Relaxed surfaces of CdSb2O6 (P-31m)

Miller indices refer to the conventional cell with roughly a = 5.2 Å, c = 4.8 Å. A slab's termination, or an adsorbate's site, needn't be the most stable one. Unless it was free, the lattice is the bulk crystal's, which may come from another functional.

A (10-11) slab (4 Cd, 24 O and 8 Sb atoms), relaxed in r2SCAN+rVV10:
36
Lattice="5.253 0 0 2.6265 6.5972 0 0 0 26.6365" pbc="T T F"
O 4.216 6.02 7.205
O 5.959 2.174 7.399
Sb 5.369 0.495 7.962
O 6.973 5.306 7.963
Cd 2.489 3.115 8.379
O 3.566 1.056 8.567
Sb 5.278 5.861 8.831
O 4.535 4.043 9.241
O 1.033 0.173 9.657
O 1.654 2.91 10.481
O 6.007 5.607 10.679
Sb 5.242 3.814 11.088
O 4.286 2.082 11.355
Cd 2.619 6.577 11.704
O 3.588 4.489 11.958
Sb 2.623 2.764 12.21
O 1.929 0.936 12.582
O 6.209 3.663 12.83
O 6.924 6.394 13.806
O 3.324 2.524 14.054
Sb 2.63 0.696 14.427
O 4.291 5.568 14.678
Cd 5.26 3.48 14.933
O 0.967 1.378 15.281
Sb 2.638 6.243 15.549
O 1.873 4.45 15.958
O 3.599 0.55 16.155
O 4.22 3.287 16.979
O 3.345 6.014 17.395
Sb 2.602 4.196 17.805
O 1.687 2.405 18.07
Cd 2.764 0.345 18.257
Sb 5.137 2.965 18.674
O 6.16 4.752 18.674
O 4.547 1.286 19.237
O 3.664 4.037 19.432

A (10-12) slab (5 Cd, 30 O and 10 Sb atoms), relaxed in r2SCAN+rVV10:
45
Lattice="5.253 0 0 0 10.2767 0 0 0 24.7499" pbc="T T F"
O 2.182 8.955 7.098
O 3.055 2.034 7.297
O 4.298 7.102 7.833
Sb 2.3 0.446 7.924
Cd 2.656 3.961 8.271
O 1.706 6.052 8.348
O 0.585 0.83 8.479
Sb 2.696 7.82 8.679
O 4.627 4.555 9.174
O 3.287 9.687 9.274
Sb 0.028 6.454 9.399
O 1.017 8.132 9.714
O 1.664 3.119 10.081
O 3.608 7.055 10.323
Cd 5.23 10.18 10.332
O 4.249 2.104 10.623
Sb 5.244 3.797 10.914
O 0.723 5.627 11.094
O 1.895 0.625 11.444
Sb 2.625 2.468 11.696
O 3.59 4.199 11.961
O 4.299 9.36 12.218
Cd 2.627 6.249 12.375
O 0.954 3.138 12.532
O 1.663 8.299 12.788
Sb 2.628 10.03 13.054
O 3.358 1.597 13.306
O 4.53 6.871 13.656
Sb 0.009 8.701 13.836
O 1.005 0.117 14.127
Cd 0.023 2.317 14.418
O 1.645 5.443 14.427
O 3.589 9.378 14.669
O 4.236 4.366 15.036
Sb 5.225 6.044 15.351
O 1.966 2.811 15.476
O 0.626 7.943 15.576
Sb 2.557 4.678 16.071
O 4.668 1.391 16.271
O 3.547 6.446 16.402
Cd 2.597 8.537 16.479
Sb 2.953 1.775 16.826
O 0.955 5.396 16.917
O 2.198 0.187 17.453
O 3.071 3.543 17.652

A (2-1-12) slab (6 Cd, 36 O and 12 Sb atoms), relaxed in r2SCAN+rVV10:
54
Lattice="7.1008 0 0 0 9.0985 0 0 0 25.7616" pbc="T T F"
O 0.056 0 7.29
O 2.224 1.725 8.093
O 2.224 7.374 8.093
Cd 3.636 0 8.464
Sb 0.438 1.452 8.563
Sb 0.438 7.647 8.563
O 5.523 1.678 8.675
O 5.523 7.42 8.675
O 5.077 4.549 8.892
O 0.307 3.01 9.778
O 0.307 6.088 9.778
O 0.509 0 9.907
Sb 5.414 3.056 10.099
Sb 5.414 6.043 10.099
Cd 1.901 4.549 10.333
O 3.46 2.881 10.518
O 3.46 6.217 10.518
O 3.325 0 10.716
O 5.662 4.549 11.418
O 5.485 1.7 11.581
O 5.485 7.398 11.581
Sb 3.542 1.53 11.968
Sb 3.542 7.568 11.968
Cd 7.018 0 12.119
O 1.582 1.665 12.335
O 1.582 7.433 12.335
O 1.352 4.549 12.539
O 3.806 0 13.222
O 3.576 2.884 13.427
O 3.576 6.215 13.427
Cd 5.24 4.549 13.643
Sb 1.616 3.019 13.793
Sb 1.616 6.079 13.793
O 6.774 2.849 14.18
O 6.774 6.25 14.18
O 6.597 0 14.344
O 1.833 4.549 15.046
O 1.698 1.668 15.244
O 1.698 7.431 15.244
Cd 3.257 0 15.429
Sb 6.845 1.493 15.663
Sb 6.845 7.605 15.663
O 4.649 4.549 15.854
O 4.851 1.539 15.983
O 4.851 7.559 15.983
O 0.081 0 16.87
O 6.736 2.871 17.087
O 6.736 6.228 17.087
Sb 4.72 3.097 17.198
Sb 4.72 6.001 17.198
Cd 1.522 4.549 17.298
O 2.934 2.825 17.669
O 2.934 6.274 17.669
O 5.101 4.549 18.471

A (11-22) slab (6 Cd, 36 O and 12 Sb atoms), relaxed in r2SCAN+rVV10:
54
Lattice="7.1008 0 0 0 9.0985 0 0 0 23.8625" pbc="T T F"
O 6.421 0 7.084
O 5.973 2.668 7.362
O 5.973 6.43 7.362
O 1.808 2.84 7.461
O 1.808 6.259 7.461
O 1.775 0 7.629
Sb 0.486 1.565 7.671
Sb 0.486 7.534 7.671
Cd 4.12 0 7.76
Cd 1.944 4.549 8.929
O 4.253 4.549 8.889
O 4.033 1.672 9.142
O 4.033 7.426 9.142
Sb 5.492 3.027 9.227
Sb 5.492 6.071 9.227
O 6.942 1.616 9.52
O 6.75 4.549 9.524
O 6.942 7.482 9.52
O 2.311 0 10.697
O 2.128 2.896 10.877
O 2.128 6.202 10.877
Sb 3.549 1.521 11.079
Sb 3.549 7.578 11.079
Cd 0.008 0 11.158
O 5.001 2.885 11.155
O 5.001 6.214 11.155
O 4.799 0 11.363
O 0.359 4.549 12.499
O 0.157 1.665 12.708
Cd 5.15 4.549 12.704
O 0.157 7.434 12.708
Sb 1.608 3.028 12.784
Sb 1.608 6.07 12.784
O 3.03 1.653 12.986
O 3.03 7.445 12.986
O 2.847 4.549 13.165
O 5.509 0 14.339
O 5.316 2.933 14.342
O 5.316 6.165 14.342
Sb 6.767 1.522 14.636
Sb 6.767 7.576 14.636
O 1.124 2.877 14.721
O 1.124 6.221 14.721
Cd 3.213 0 14.934
O 0.905 0 14.974
Cd 1.037 4.549 16.103
Sb 4.672 2.985 16.191
O 3.382 4.549 16.234
Sb 4.672 6.114 16.191
O 3.35 1.709 16.402
O 3.35 7.389 16.402
O 6.285 1.881 16.501
O 6.285 7.218 16.501
O 5.837 4.549 16.778

A (10-11) slab (6 Cd, 36 O and 12 Sb atoms), relaxed in r2SCAN+rVV10 with the first 18 atoms held:
54
Lattice="5.253 0 0 2.6265 6.5972 0 0 0 33.2258" pbc="T T F"
O 6.919 6.399 13.779
O 3.332 2.511 14.062
Sb 2.627 0.684 14.416
O 4.293 5.556 14.664
Cd 5.253 3.46 14.966
O 0.96 1.364 15.267
Sb 2.627 6.236 15.515
O 1.921 4.409 15.869
O 3.587 0.521 16.152
O 4.293 3.262 17.074
O 3.332 5.971 17.357
Sb 2.627 4.145 17.711
O 1.666 2.419 17.959
Cd 2.627 0.323 18.26
O 6.213 4.824 18.561
Sb 5.253 3.099 18.809
O 4.547 1.272 19.164
O 3.587 3.981 19.447
O 4.22 6.016 7.204
O 5.963 2.172 7.399
Sb 5.373 0.493 7.959
O 6.977 5.303 7.963
Cd 2.491 3.112 8.385
O 3.57 1.052 8.567
Sb 5.281 5.858 8.832
O 4.536 4.042 9.246
O 1.037 0.174 9.654
O 1.656 2.913 10.488
O 6.008 5.609 10.68
Sb 5.243 3.816 11.094
O 4.284 2.086 11.358
Cd 2.621 6.582 11.688
O 3.589 4.494 11.963
Sb 2.624 2.77 12.217
O 1.928 0.94 12.576
O 6.207 3.66 12.839
O 1.672 0.123 20.386
O 5.952 2.843 20.65
Sb 5.256 1.013 21.009
O 6.918 5.886 21.263
Cd 2.632 3.798 21.538
O 3.596 1.697 21.867
Sb 5.263 6.564 22.131
O 4.498 4.772 22.546
O 0.971 0.87 22.738
O 1.589 3.609 23.572
O 5.97 6.339 23.979
Sb 5.225 4.523 24.394
O 4.309 2.731 24.658
Cd 5.388 0.671 24.841
Sb 2.507 3.29 25.266
O 3.529 5.077 25.263
O 1.916 1.611 25.827
O 6.286 4.364 26.022
